Relaxed structures from a DFT study of an adatom of C on free-standing monolayer 2H-MoTe2

They can include metastable forms and reference structures, such as a clean host or a free molecule. Learned potentials proposed many of the starting structures, and made any amorphous part.

A slab (CMo36Te72, charge +2), relaxed in r2SCAN+rVV10:
109
Lattice="21.2375 0 0 -10.6187 18.3922 0 0 0 20" pbc="T T F"
Te 3.536 2.042 8.148
Te 7.08 2.049 8.141
Te 10.62 2.045 8.14
Te 14.159 2.048 8.148
Te 0 2.055 8.101
Te 5.315 5.107 8.141
Te 8.852 5.111 8.133
Te 12.387 5.109 8.133
Te 15.924 5.105 8.144
Te -3.541 8.166 8.147
Te 3.542 8.168 8.148
Te 7.082 8.175 8.14
Te 10.619 8.173 8.133
Te 14.157 8.173 8.14
Te -5.318 11.243 8.147
Te 8.854 11.239 8.148
Te 12.383 11.237 8.144
Te -8.841 17.365 8.102
Te -1.776 17.376 8.149
Te 8.839 17.366 8.11
Te 17.702 2.04 8.152
Te -1.772 5.08 8.168
Te 1.773 5.081 8.166
Te 0.001 8.157 8.154
Te -1.773 11.239 8.151
Te 1.775 11.239 8.152
Te 5.319 11.245 8.152
Te -7.107 14.317 8.168
Te -3.555 14.315 8.154
Te 0.002 14.311 8.153
Te 3.557 14.316 8.162
Te 7.106 14.318 8.174
Te 10.618 14.31 8.152
Te -5.334 17.388 8.166
Te 1.778 17.376 8.152
Te 5.334 17.387 8.174
Mo 0.004 0.003 9.828
Mo 7.072 0.017 9.946
Mo 10.619 0.006 9.943
Mo 5.307 3.064 9.945
Mo 8.85 3.072 9.936
Mo 12.388 3.073 9.938
Mo 3.551 6.117 9.946
Mo 7.086 6.128 9.935
Mo 10.62 6.131 9.932
Mo 14.152 6.127 9.937
Mo 17.687 6.118 9.947
Mo -1.772 9.186 9.944
Mo 1.772 9.187 9.945
Mo 5.316 9.194 9.942
Mo 8.856 9.191 9.938
Mo 12.383 9.192 9.937
Mo 15.924 9.193 9.94
Mo -3.55 12.265 9.944
Mo 0.001 12.262 9.945
Mo 3.55 12.264 9.949
Mo 14.142 12.258 9.947
Mo -1.777 15.334 9.945
Mo 1.777 15.335 9.949
Mo 3.49 0.034 9.962
Mo 14.165 0.015 9.953
Mo 17.744 0.035 9.969
Mo 1.775 3.007 9.962
Mo 19.463 3.007 9.965
Mo 15.934 3.064 9.95
Mo 0.001 6.105 9.952
Mo 7.096 12.26 9.953
Mo 10.62 12.267 9.951
Mo -5.333 15.341 9.952
Mo 5.335 15.342 9.961
Mo 8.903 15.35 9.969
Mo 12.335 15.352 9.965
Te 7.09 2.056 11.741
Te 10.618 2.051 11.736
Te 14.147 2.057 11.745
Te -1.78 5.101 11.741
Te 1.782 5.099 11.74
Te 5.326 5.113 11.741
Te 8.855 5.112 11.734
Te 12.383 5.113 11.736
Te 15.913 5.114 11.744
Te -3.545 8.172 11.738
Te 0 8.166 11.741
Te 3.546 8.171 11.738
Te 7.085 8.17 11.736
Te 10.62 8.167 11.736
Te 14.154 8.171 11.734
Te -5.314 11.236 11.738
Te -1.773 11.238 11.737
Te 1.772 11.238 11.74
Te 5.315 11.235 11.743
Te 8.855 11.223 11.746
Te 12.385 11.223 11.744
Te -7.093 14.3 11.742
Te -3.548 14.309 11.741
Te -0.001 14.308 11.74
Te 3.547 14.309 11.747
Te -5.313 17.386 11.741
Te -1.771 17.377 11.739
Te 1.768 17.378 11.744
Te 3.564 2.058 11.771
Te 17.676 2.059 11.777
Te 7.095 14.3 11.75
Te 10.621 14.279 11.778
Te 5.312 17.386 11.75
C 0.001 0.002 11.858
Te 0.001 2.147 11.896
Te -8.76 17.32 11.897
Te 8.762 17.32 11.899

A slab (CMo36Te72, net moment 2 μB), relaxed in r2SCAN+rVV10:
109
Lattice="21.2375 0 0 -10.6187 18.3922 0 0 0 20" pbc="T T F"
Te 0.084 1.996 8.073
Te 17.615 1.996 8.073
Te -1.769 5.206 8.072
Te 3.549 2.048 8.205
Te 7.081 2.044 8.216
Te 10.617 2.043 8.216
Te 14.15 2.048 8.205
Te 1.778 5.114 8.201
Te 5.315 5.109 8.209
Te 8.85 5.108 8.215
Te 12.384 5.109 8.21
Te 15.922 5.113 8.2
Te -3.547 8.181 8.204
Te 0.009 8.181 8.204
Te 3.542 8.179 8.21
Te 7.08 8.175 8.213
Te 10.619 8.175 8.212
Te 14.157 8.179 8.209
Te -5.309 11.242 8.215
Te -1.769 11.239 8.217
Te 1.771 11.243 8.216
Te 5.309 11.241 8.215
Te 8.849 11.24 8.213
Te 12.39 11.241 8.215
Te -7.077 14.305 8.216
Te -3.539 14.306 8.218
Te 0 14.306 8.218
Te 3.538 14.305 8.216
Te 7.077 14.302 8.21
Te 10.622 14.302 8.21
Te -8.847 17.361 8.205
Te -5.311 17.372 8.218
Te -1.769 17.371 8.218
Te 1.772 17.372 8.218
Te 5.309 17.361 8.205
Te 8.85 17.363 8.201
Mo -1.77 3.066 9.617
Mo 3.531 0.006 10.002
Mo 7.079 0.002 10.012
Mo 10.62 0.002 10.012
Mo 14.169 0.006 10.002
Mo 17.708 0.007 9.983
Mo 21.229 0.007 9.983
Mo 1.76 3.071 9.983
Mo 5.312 3.069 10.007
Mo 8.85 3.065 10.011
Mo 12.387 3.068 10.007
Mo 15.939 3.071 9.983
Mo 0 6.12 9.982
Mo 3.545 6.134 10
Mo 7.08 6.132 10.007
Mo 10.619 6.133 10.007
Mo 14.155 6.134 10
Mo 17.7 6.12 9.982
Mo -5.312 9.197 10.007
Mo -1.769 9.185 10.001
Mo 1.773 9.197 10.007
Mo 5.311 9.197 10.008
Mo 8.85 9.197 10.007
Mo 12.388 9.197 10.007
Mo -7.078 12.263 10.011
Mo -3.54 12.261 10.011
Mo 0.001 12.261 10.011
Mo 3.54 12.262 10.012
Mo 7.08 12.261 10.008
Mo 10.619 12.262 10.008
Mo -8.85 15.325 10.008
Mo -5.31 15.328 10.012
Mo -1.769 15.328 10.013
Mo 1.772 15.327 10.012
Mo 5.311 15.325 10.008
Mo 8.85 15.322 10.001
C -1.769 3.066 11.69
Te 7.078 2.045 11.805
Te 10.621 2.045 11.806
Te 3.529 2.053 11.792
Te 14.17 2.053 11.792
Te 1.766 5.108 11.78
Te 5.309 5.113 11.801
Te 8.85 5.111 11.803
Te 12.39 5.113 11.801
Te 15.933 5.107 11.781
Te -3.541 8.161 11.791
Te 0.002 8.161 11.792
Te 3.543 8.173 11.801
Te 7.081 8.175 11.802
Te 10.619 8.175 11.802
Te 14.156 8.173 11.801
Te -5.309 11.238 11.805
Te -1.769 11.229 11.8
Te 1.77 11.238 11.805
Te 5.311 11.24 11.803
Te 8.85 11.239 11.802
Te 12.388 11.24 11.803
Te -7.08 14.307 11.806
Te -3.54 14.305 11.806
Te 0.001 14.305 11.807
Te 3.542 14.307 11.806
Te 7.083 14.305 11.802
Te 10.616 14.305 11.802
Te -8.861 17.377 11.792
Te -5.318 17.377 11.801
Te -1.769 17.372 11.806
Te 1.78 17.377 11.801
Te 5.323 17.377 11.793
Te 8.85 17.376 11.782
Te 0.066 2.007 11.928
Te 17.633 2.007 11.928
Te -1.769 5.185 11.927

A slab (CMo36Te72), relaxed in r2SCAN+rVV10:
109
Lattice="21.2375 0 0 -10.6187 18.3922 0 0 0 20" pbc="T T F"
Te -1.806 5.168 7.906
Te 0.014 2.001 8.033
Te 7.078 2.046 8.137
Te 10.627 2.05 8.137
Te 17.709 2.045 8.105
Te 3.521 2.056 8.128
Te 14.176 2.056 8.122
Te 5.289 5.11 8.137
Te 8.847 5.11 8.131
Te 15.952 5.111 8.142
Te 3.531 8.176 8.122
Te 7.071 8.171 8.139
Te 10.619 8.172 8.133
Te 14.16 8.179 8.123
Te -5.303 11.236 8.144
Te -1.767 11.229 8.133
Te 1.765 11.246 8.133
Te 5.3 11.238 8.142
Te 8.846 11.234 8.13
Te 12.391 11.235 8.144
Te -7.084 14.307 8.138
Te -3.539 14.304 8.144
Te 0.003 14.305 8.145
Te 3.545 14.312 8.135
Te 7.077 14.299 8.139
Te 10.619 14.296 8.134
Te -8.866 17.373 8.143
Te -5.317 17.376 8.139
Te -1.767 17.374 8.133
Te 1.785 17.382 8.147
Te 5.327 17.377 8.131
Te 8.849 17.355 8.118
Te 1.725 5.108 8.163
Te 12.406 5.115 8.15
Te -3.538 8.137 8.186
Te 0.001 8.118 8.205
Mo -1.686 3.223 9.68
Mo 3.528 0.016 9.926
Mo 7.08 0 9.929
Mo 10.619 0.008 9.93
Mo 14.188 0.025 9.929
Mo 21.189 0.003 9.924
Mo 1.715 3.032 9.914
Mo 5.299 3.066 9.926
Mo 8.853 3.072 9.929
Mo 12.409 3.057 9.931
Mo 15.926 3.092 9.926
Mo -0.201 5.981 9.944
Mo 7.074 6.122 9.927
Mo 10.614 6.133 9.929
Mo 3.54 6.162 9.931
Mo 14.181 6.164 9.935
Mo -1.775 9.209 9.942
Mo 1.811 9.222 9.937
Mo 5.294 9.189 9.93
Mo 8.85 9.196 9.928
Mo 12.394 9.183 9.932
Mo 15.897 9.193 9.94
Mo -7.075 12.266 9.935
Mo -3.527 12.254 9.936
Mo -0.006 12.254 9.936
Mo 3.531 12.274 9.933
Mo 7.08 12.253 9.93
Mo 10.611 12.255 9.93
Mo -5.317 15.33 9.932
Mo -1.768 15.336 9.932
Mo 1.782 15.33 9.932
Mo 5.311 15.336 9.932
Mo 8.854 15.321 9.93
Mo 12.379 15.323 9.933
Mo 7.12 18.367 9.922
Mo -3.434 6.024 9.951
Te 7.077 2.046 11.719
Te 10.623 2.05 11.723
Te 3.518 2.058 11.714
Te 14.173 2.054 11.736
C -1.743 3.21 11.727
Te 1.731 5.101 11.701
Te 5.294 5.11 11.72
Te 8.846 5.11 11.725
Te 12.399 5.116 11.712
Te 15.94 5.112 11.734
Te 0.008 8.132 11.684
Te -3.542 8.152 11.707
Te 3.537 8.175 11.744
Te 7.074 8.17 11.717
Te 10.615 8.172 11.725
Te 14.152 8.179 11.749
Te -5.306 11.242 11.73
Te -1.767 11.237 11.745
Te 5.303 11.237 11.72
Te 8.845 11.232 11.728
Te 12.388 11.235 11.72
Te 1.768 11.251 11.739
Te -7.083 14.309 11.728
Te -3.539 14.309 11.722
Te 0.003 14.309 11.722
Te 3.545 14.313 11.73
Te 7.078 14.296 11.721
Te 10.617 14.293 11.727
Te 8.851 17.345 11.737
Te -8.865 17.382 11.715
Te -5.319 17.38 11.72
Te -1.768 17.377 11.727
Te 1.785 17.384 11.716
Te 5.327 17.381 11.727
Te 0.039 2.013 11.841
Te 17.678 2.033 11.777
Te -1.801 5.275 12.094

A slab (CMo36Te72, net moment 2 μB), relaxed in r2SCAN+rVV10:
109
Lattice="21.2375 0 0 -10.6187 18.3922 0 0 0 20" pbc="T T F"
Te -0.015 2.035 7.242
Te 3.537 2.033 7.193
Te 7.068 2.034 7.207
Te 10.603 2.034 7.214
Te 14.138 2.034 7.207
Te 17.669 2.033 7.192
Te -1.79 5.113 7.192
Te 1.759 5.113 7.193
Te 5.293 5.1 7.217
Te 8.834 5.1 7.208
Te 12.372 5.1 7.208
Te 15.913 5.1 7.217
Te -3.557 8.169 7.207
Te -0.016 8.163 7.219
Te 3.526 8.169 7.207
Te 7.064 8.166 7.208
Te 10.603 8.165 7.212
Te 14.142 8.166 7.208
Te -5.324 11.231 7.213
Te -1.785 11.231 7.21
Te 1.754 11.231 7.21
Te 5.293 11.231 7.213
Te 8.833 11.23 7.208
Te 12.373 11.23 7.208
Te -7.092 14.293 7.207
Te -3.554 14.296 7.21
Te -0.016 14.296 7.215
Te 3.523 14.296 7.21
Te 7.061 14.292 7.207
Te 10.603 14.297 7.216
Te -8.856 17.351 7.192
Te -5.327 17.363 7.219
Te -1.785 17.361 7.21
Te 1.754 17.361 7.21
Te 5.296 17.363 7.218
Te 8.825 17.351 7.192
Mo 3.509 0 9.002
Mo 17.698 0 9.002
Mo 5.295 3.044 9.003
Mo 15.912 3.044 9.003
Mo 1.806 3.086 8.993
Mo 8.831 3.059 9.005
Mo 12.375 3.059 9.005
Mo 19.401 3.086 8.992
Mo -0.016 6.104 9.003
Mo 3.514 6.129 9.003
Mo 7.068 6.125 9.004
Mo 10.603 6.119 9.004
Mo 14.138 6.125 9.004
Mo 17.693 6.129 9.003
Mo -1.792 9.19 9.005
Mo 1.761 9.19 9.006
Mo 5.295 9.184 9.005
Mo 8.831 9.189 9.004
Mo 12.376 9.189 9.004
Mo 15.912 9.184 9.005
Mo -0.016 12.249 9.006
Mo 10.603 12.247 9.003
Mo -3.552 12.254 9.006
Mo 3.521 12.254 9.006
Mo 7.066 12.253 9.005
Mo 14.14 12.253 9.005
Mo -5.326 15.311 9.005
Mo -1.788 15.32 9.006
Mo 1.757 15.32 9.006
Mo 5.295 15.311 9.005
Mo 8.822 15.323 9.002
Mo 12.384 15.323 9.002
Mo 10.603 18.324 8.992
Mo -3.55 18.388 9.005
Mo -0.015 18.38 9.006
Mo 3.519 18.388 9.005
Te -0.015 2.035 10.688
Te 3.533 2.035 10.81
Te 7.066 2.036 10.802
Te 10.603 2.035 10.797
Te 14.141 2.036 10.802
Te 17.674 2.035 10.81
Te -1.79 5.107 10.81
Te 1.759 5.107 10.81
Te 5.293 5.1 10.791
Te 8.834 5.101 10.801
Te 12.373 5.101 10.801
Te 15.914 5.1 10.79
Te -3.557 8.167 10.802
Te -0.016 8.16 10.791
Te 3.526 8.167 10.802
Te 7.064 8.165 10.801
Te 10.603 8.166 10.796
Te 14.142 8.165 10.801
Te -5.325 11.231 10.797
Te -1.785 11.23 10.802
Te 1.754 11.23 10.802
Te 5.294 11.231 10.797
Te 8.834 11.23 10.8
Te 12.372 11.23 10.801
Te -7.094 14.294 10.802
Te -3.556 14.297 10.802
Te -0.016 14.296 10.798
Te 3.525 14.297 10.802
Te 7.063 14.294 10.802
Te 10.603 14.297 10.79
Te -8.861 17.354 10.81
Te -5.33 17.364 10.791
Te -1.786 17.362 10.802
Te 1.755 17.362 10.802
Te 5.299 17.364 10.791
Te 8.83 17.353 10.81
C -0.016 2.035 12.808

A slab (CMo36Te72, charge +1, net moment 1 μB), relaxed in r2SCAN+rVV10:
109
Lattice="21.2375 0 0 -10.6187 18.3922 0 0 0 20" pbc="T T F"
Te 0.041 2.015 8.036
Te 10.619 2.047 8.147
Te 17.66 2.026 8.075
Te 14.163 2.057 8.145
Te 5.309 5.109 8.142
Te 8.845 5.109 8.146
Te 12.382 5.114 8.147
Te 15.918 5.118 8.131
Te -1.777 5.15 8.062
Te 3.54 8.169 8.149
Te 7.078 8.174 8.143
Te 10.615 8.177 8.14
Te 14.152 8.18 8.142
Te -5.311 11.236 8.149
Te 5.31 11.238 8.144
Te 8.849 11.239 8.141
Te 12.387 11.242 8.148
Te 0.002 14.304 8.15
Te 3.544 14.305 8.148
Te 10.621 14.302 8.14
Te 5.323 17.371 8.143
Te 8.856 17.372 8.144
Te 7.074 2.045 8.153
Te 3.524 2.054 8.167
Te 1.765 5.102 8.156
Te -3.546 8.16 8.155
Te 0.003 8.16 8.151
Te -1.77 11.228 8.154
Te 1.77 11.235 8.151
Te -7.083 14.308 8.151
Te -3.541 14.304 8.154
Te 7.085 14.305 8.152
Te -8.867 17.379 8.171
Te -5.317 17.375 8.152
Te -1.77 17.373 8.152
Te 1.781 17.378 8.157
Mo -1.726 3.056 9.705
Mo 7.073 0.001 9.947
Mo 10.621 0.008 9.944
Mo 14.186 0.015 9.942
Mo 5.308 3.079 9.948
Mo 8.849 3.068 9.944
Mo 12.391 3.07 9.943
Mo 15.935 3.11 9.932
Mo -0.002 6.104 9.946
Mo 3.543 6.122 9.945
Mo 7.075 6.132 9.941
Mo 10.613 6.138 9.94
Mo 14.158 6.139 9.94
Mo 17.685 6.088 9.937
Mo -1.767 9.175 9.945
Mo 1.771 9.187 9.945
Mo 5.311 9.195 9.941
Mo 8.849 9.197 9.938
Mo 12.382 9.195 9.94
Mo 15.919 9.19 9.945
Mo -7.079 12.262 9.945
Mo -3.542 12.254 9.945
Mo 0.001 12.257 9.945
Mo 3.544 12.26 9.943
Mo 7.082 12.256 9.94
Mo 10.614 12.264 9.941
Mo -5.315 15.332 9.947
Mo -1.767 15.327 9.945
Mo 1.776 15.325 9.944
Mo 5.314 15.332 9.943
Mo 8.866 15.33 9.944
Mo 12.376 15.318 9.948
Mo 7.112 18.379 9.938
Mo 3.532 0.006 9.95
Mo 21.202 0.053 9.952
Mo 1.711 3.059 9.954
Te 7.08 2.046 11.74
Te 10.62 2.049 11.74
Te 3.536 2.053 11.735
Te 14.169 2.059 11.735
C -1.691 3.058 11.749
Te 1.772 5.11 11.745
Te 5.314 5.115 11.747
Te 8.847 5.113 11.737
Te 12.381 5.118 11.734
Te 15.909 5.122 11.748
Te -3.546 8.155 11.732
Te 0.005 8.167 11.74
Te 3.546 8.172 11.738
Te 7.081 8.176 11.736
Te 10.614 8.177 11.738
Te 14.147 8.179 11.74
Te -5.312 11.236 11.741
Te -1.77 11.229 11.738
Te 1.772 11.237 11.738
Te 5.312 11.238 11.738
Te 8.848 11.236 11.738
Te 12.385 11.239 11.735
Te -7.081 14.304 11.741
Te -3.54 14.303 11.738
Te 0.003 14.304 11.74
Te 3.544 14.304 11.739
Te 7.085 14.3 11.733
Te 10.617 14.295 11.748
Te -8.864 17.372 11.731
Te -5.313 17.373 11.746
Te -1.767 17.372 11.739
Te 1.782 17.378 11.732
Te 5.322 17.37 11.739
Te 8.851 17.361 11.75
Te 17.653 2.018 11.81
Te -1.772 5.193 11.875
Te 0.116 1.976 11.964

A slab (CMo36Te72, charge +1, net moment 3 μB), relaxed in r2SCAN+rVV10:
109
Lattice="21.2375 0 0 -10.6187 18.3922 0 0 0 20" pbc="T T F"
Te 0.093 1.992 8.07
Te 17.611 1.999 8.082
Te -1.773 5.21 8.082
Te 3.55 2.047 8.202
Te 7.082 2.046 8.216
Te 10.62 2.044 8.218
Te 14.147 2.045 8.2
Te 1.777 5.116 8.203
Te 5.315 5.108 8.211
Te 8.848 5.108 8.213
Te 12.386 5.111 8.212
Te 15.923 5.114 8.198
Te -3.545 8.187 8.2
Te 0.012 8.183 8.205
Te 3.541 8.179 8.21
Te 7.079 8.177 8.214
Te 10.62 8.175 8.215
Te 14.157 8.179 8.212
Te -5.308 11.241 8.218
Te -1.769 11.238 8.22
Te 1.773 11.244 8.216
Te 5.311 11.241 8.215
Te 8.848 11.242 8.214
Te 12.39 11.244 8.214
Te -7.078 14.304 8.217
Te -3.538 14.308 8.216
Te 0.003 14.306 8.218
Te 3.539 14.303 8.216
Te 7.078 14.305 8.211
Te 10.624 14.304 8.212
Te -8.845 17.363 8.202
Te -5.308 17.372 8.219
Te -1.769 17.37 8.216
Te 1.774 17.374 8.22
Te 5.31 17.359 8.205
Te 8.848 17.364 8.203
Mo -1.758 3.06 9.617
Mo 3.532 0.007 10.004
Mo 7.082 0.005 10.013
Mo 10.617 0.001 10.013
Mo 14.174 0.009 10.005
Mo 17.704 0.004 9.989
Mo 21.232 0.001 9.986
Mo 1.767 3.073 9.986
Mo 5.308 3.065 10.01
Mo 8.852 3.067 10.013
Mo 12.393 3.069 10.01
Mo 15.92 3.075 9.988
Mo 0.001 6.126 9.988
Mo 3.547 6.135 10.004
Mo 7.081 6.134 10.01
Mo 10.616 6.128 10.01
Mo 14.161 6.131 10.003
Mo 17.688 6.136 9.988
Mo -5.308 9.193 10.01
Mo -1.768 9.181 10.005
Mo 1.774 9.201 10.01
Mo 5.308 9.197 10.01
Mo 8.851 9.197 10.009
Mo 12.391 9.203 10.01
Mo -7.078 12.261 10.014
Mo -3.54 12.266 10.013
Mo 0.002 12.26 10.014
Mo 3.544 12.261 10.014
Mo 7.079 12.266 10.01
Mo 10.619 12.261 10.01
Mo -8.848 15.331 10.01
Mo -5.311 15.325 10.013
Mo -1.767 15.327 10.014
Mo 1.774 15.329 10.014
Mo 5.309 15.323 10.011
Mo 8.851 15.321 10.004
C -1.774 3.07 11.685
Te 7.079 2.047 11.809
Te 10.623 2.046 11.808
Te 14.165 2.05 11.804
Te 3.53 2.051 11.799
Te 1.768 5.109 11.787
Te 5.31 5.112 11.805
Te 8.848 5.111 11.809
Te 12.391 5.115 11.805
Te 15.934 5.108 11.792
Te -3.539 8.168 11.804
Te 0.006 8.165 11.799
Te 3.542 8.173 11.807
Te 7.08 8.177 11.806
Te 10.62 8.176 11.804
Te 14.156 8.173 11.805
Te -5.307 11.238 11.808
Te -1.769 11.23 11.803
Te 1.772 11.241 11.81
Te 5.313 11.239 11.809
Te 8.849 11.241 11.806
Te 12.388 11.243 11.809
Te -7.081 14.307 11.809
Te -3.538 14.307 11.811
Te 0.003 14.305 11.81
Te 3.542 14.306 11.81
Te 7.084 14.307 11.807
Te 10.619 14.306 11.805
Te -8.858 17.378 11.799
Te -5.316 17.376 11.803
Te -1.77 17.372 11.811
Te 1.78 17.378 11.803
Te 5.322 17.373 11.8
Te 8.85 17.376 11.787
Te 0.064 2.009 11.924
Te 17.628 2.008 11.93
Te -1.773 5.19 11.93

A slab (CMo36Te72, charge +2), relaxed in HSE06:
109
Lattice="21.0747 0 0 -10.5374 18.2512 0 0 0 20" pbc="T T F"
Te 0 2.035 8.112
Te 7.025 2.034 8.149
Te 10.538 2.031 8.146
Te 5.273 5.068 8.149
Te 8.783 5.072 8.14
Te 12.292 5.072 8.14
Te 7.026 8.112 8.146
Te 10.537 8.11 8.14
Te 14.048 8.112 8.147
Te 8.785 11.152 8.149
Te 12.289 11.152 8.149
Te -8.774 17.234 8.11
Te 8.776 17.235 8.112
Te 3.508 2.026 8.155
Te 14.05 2.034 8.151
Te 17.567 2.026 8.156
Te -1.76 5.04 8.175
Te 1.758 5.041 8.173
Te 15.801 5.068 8.15
Te -3.514 8.104 8.155
Te 0 8.094 8.162
Te 3.514 8.104 8.155
Te -5.276 11.157 8.154
Te -1.76 11.152 8.158
Te 1.76 11.152 8.157
Te 5.276 11.158 8.154
Te -7.051 14.209 8.174
Te -3.528 14.205 8.161
Te 0 14.2 8.157
Te 3.528 14.206 8.162
Te 7.052 14.209 8.173
Te 10.538 14.202 8.155
Te -1.762 17.243 8.154
Te 1.763 17.244 8.154
Te -5.291 17.255 8.173
Te 5.294 17.256 8.174
Mo 0.004 0 9.835
Mo 7.02 0.016 9.946
Mo 10.538 0.006 9.94
Mo 14.056 0.016 9.947
Mo 5.264 3.039 9.945
Mo 8.782 3.049 9.936
Mo 12.293 3.05 9.936
Mo 15.812 3.04 9.947
Mo 3.522 6.071 9.946
Mo 7.031 6.081 9.936
Mo 10.537 6.085 9.932
Mo 14.043 6.081 9.936
Mo 17.552 6.072 9.947
Mo -1.759 9.116 9.945
Mo 1.758 9.116 9.944
Mo 5.273 9.125 9.939
Mo 8.787 9.123 9.936
Mo 12.287 9.123 9.936
Mo 15.802 9.124 9.94
Mo -3.523 12.171 9.944
Mo 0 12.168 9.943
Mo 3.522 12.171 9.944
Mo 7.041 12.167 9.946
Mo 10.538 12.174 9.946
Mo 14.034 12.166 9.946
Mo -1.763 15.217 9.944
Mo 1.763 15.218 9.944
Mo 3.467 0.035 9.962
Mo 17.609 0.037 9.964
Mo 1.764 2.986 9.963
Mo 19.31 2.984 9.965
Mo 0 6.056 9.953
Mo -5.292 15.224 9.952
Mo 5.293 15.224 9.953
Mo 8.835 15.231 9.963
Mo 12.24 15.233 9.963
Te 7.036 2.04 11.734
Te 10.537 2.035 11.726
Te 14.039 2.041 11.734
Te -1.769 5.061 11.736
Te 1.768 5.061 11.735
Te 5.284 5.074 11.733
Te 8.787 5.074 11.727
Te 12.287 5.074 11.728
Te 15.79 5.075 11.735
Te -3.519 8.11 11.732
Te 0 8.104 11.734
Te 3.518 8.11 11.731
Te 7.03 8.109 11.726
Te 10.537 8.106 11.728
Te 14.044 8.11 11.726
Te 8.786 11.139 11.733
Te 12.289 11.139 11.734
Te -5.274 11.151 11.732
Te -1.759 11.153 11.73
Te 1.759 11.153 11.73
Te 5.274 11.151 11.731
Te -7.038 14.191 11.734
Te -3.519 14.2 11.734
Te 0 14.2 11.73
Te 3.52 14.201 11.733
Te 7.039 14.19 11.735
Te -1.755 17.244 11.731
Te 1.756 17.245 11.731
Te -5.27 17.253 11.734
Te 5.271 17.253 11.735
Te 3.537 2.042 11.764
Te 17.538 2.043 11.768
Te 10.538 14.169 11.765
C 0.002 0.001 11.85
Te 0.001 2.133 11.888
Te -8.689 17.186 11.89
Te 8.693 17.185 11.887

A slab (CMo36Te72, charge +1, net moment 1 μB), relaxed in HSE06:
109
Lattice="21.0747 0 0 -10.5374 18.2512 0 0 0 20" pbc="T T F"
Te 0.043 2.001 8.046
Te 17.522 2.008 8.085
Te -1.76 5.11 8.078
Te 15.795 5.078 8.141
Te 10.534 8.114 8.148
Te 10.54 14.191 8.146
Te 3.497 2.041 8.177
Te 7.02 2.03 8.162
Te 10.538 2.031 8.156
Te 14.055 2.041 8.154
Te 1.755 5.067 8.165
Te 5.271 5.071 8.151
Te 8.778 5.07 8.156
Te 12.287 5.074 8.156
Te -3.518 8.097 8.163
Te 0.005 8.098 8.16
Te 3.515 8.107 8.161
Te 7.025 8.112 8.154
Te 14.044 8.118 8.151
Te -5.269 11.15 8.156
Te -1.756 11.141 8.165
Te 1.757 11.148 8.162
Te 5.269 11.152 8.153
Te 8.781 11.152 8.15
Te 12.293 11.156 8.156
Te -7.027 14.199 8.159
Te -3.514 14.194 8.162
Te 0.002 14.194 8.158
Te 3.516 14.195 8.158
Te 7.03 14.194 8.161
Te -8.799 17.246 8.179
Te -5.277 17.243 8.159
Te -1.756 17.24 8.161
Te 1.768 17.244 8.167
Te 5.281 17.236 8.152
Te 8.786 17.237 8.153
Mo -1.71 3.024 9.713
Mo 7.018 0 9.948
Mo 10.54 0.008 9.947
Mo 14.078 0.015 9.945
Mo 8.783 3.043 9.946
Mo 12.295 3.046 9.945
Mo 15.81 3.088 9.935
Mo 17.542 6.044 9.939
Mo 3.52 6.073 9.949
Mo 7.021 6.085 9.944
Mo 10.532 6.091 9.941
Mo 14.049 6.091 9.941
Mo -1.753 9.102 9.948
Mo 1.758 9.116 9.949
Mo 5.272 9.126 9.944
Mo 8.783 9.126 9.94
Mo 12.287 9.125 9.941
Mo 15.798 9.121 9.945
Mo -7.023 12.168 9.944
Mo -3.515 12.159 9.947
Mo 0.001 12.164 9.948
Mo 3.518 12.165 9.946
Mo 7.028 12.161 9.942
Mo 10.533 12.17 9.941
Mo -5.274 15.215 9.947
Mo -1.753 15.209 9.947
Mo 1.762 15.207 9.946
Mo 5.272 15.214 9.945
Mo 8.8 15.211 9.943
Mo 12.28 15.199 9.947
Mo 7.056 18.232 9.941
Mo 3.506 0.006 9.951
Mo 21.036 0.048 9.953
Mo 1.7 3.044 9.957
Mo 5.268 3.058 9.95
Mo 0.01 6.06 9.951
Te 3.509 2.039 11.729
Te 7.026 2.03 11.734
Te 10.539 2.032 11.736
Te 14.059 2.043 11.731
C -1.679 3.029 11.745
Te 1.764 5.073 11.743
Te 5.277 5.076 11.744
Te 8.781 5.073 11.732
Te 12.286 5.078 11.728
Te 15.784 5.083 11.743
Te -3.52 8.093 11.728
Te 0.007 8.106 11.739
Te 3.522 8.11 11.734
Te 7.029 8.114 11.732
Te 10.534 8.115 11.733
Te 14.038 8.117 11.733
Te -1.757 11.143 11.732
Te -5.271 11.15 11.735
Te 1.759 11.152 11.733
Te 5.272 11.152 11.734
Te 8.782 11.15 11.732
Te 12.291 11.153 11.728
Te -7.026 14.194 11.734
Te -3.513 14.194 11.731
Te 0.003 14.195 11.735
Te 3.516 14.194 11.734
Te 7.032 14.19 11.726
Te 10.537 14.184 11.741
Te -8.796 17.237 11.723
Te -5.273 17.239 11.74
Te -1.754 17.239 11.733
Te 1.769 17.245 11.726
Te 5.28 17.235 11.736
Te 8.782 17.225 11.743
Te 17.514 2 11.811
Te -1.758 5.153 11.865
Te 0.119 1.958 11.954
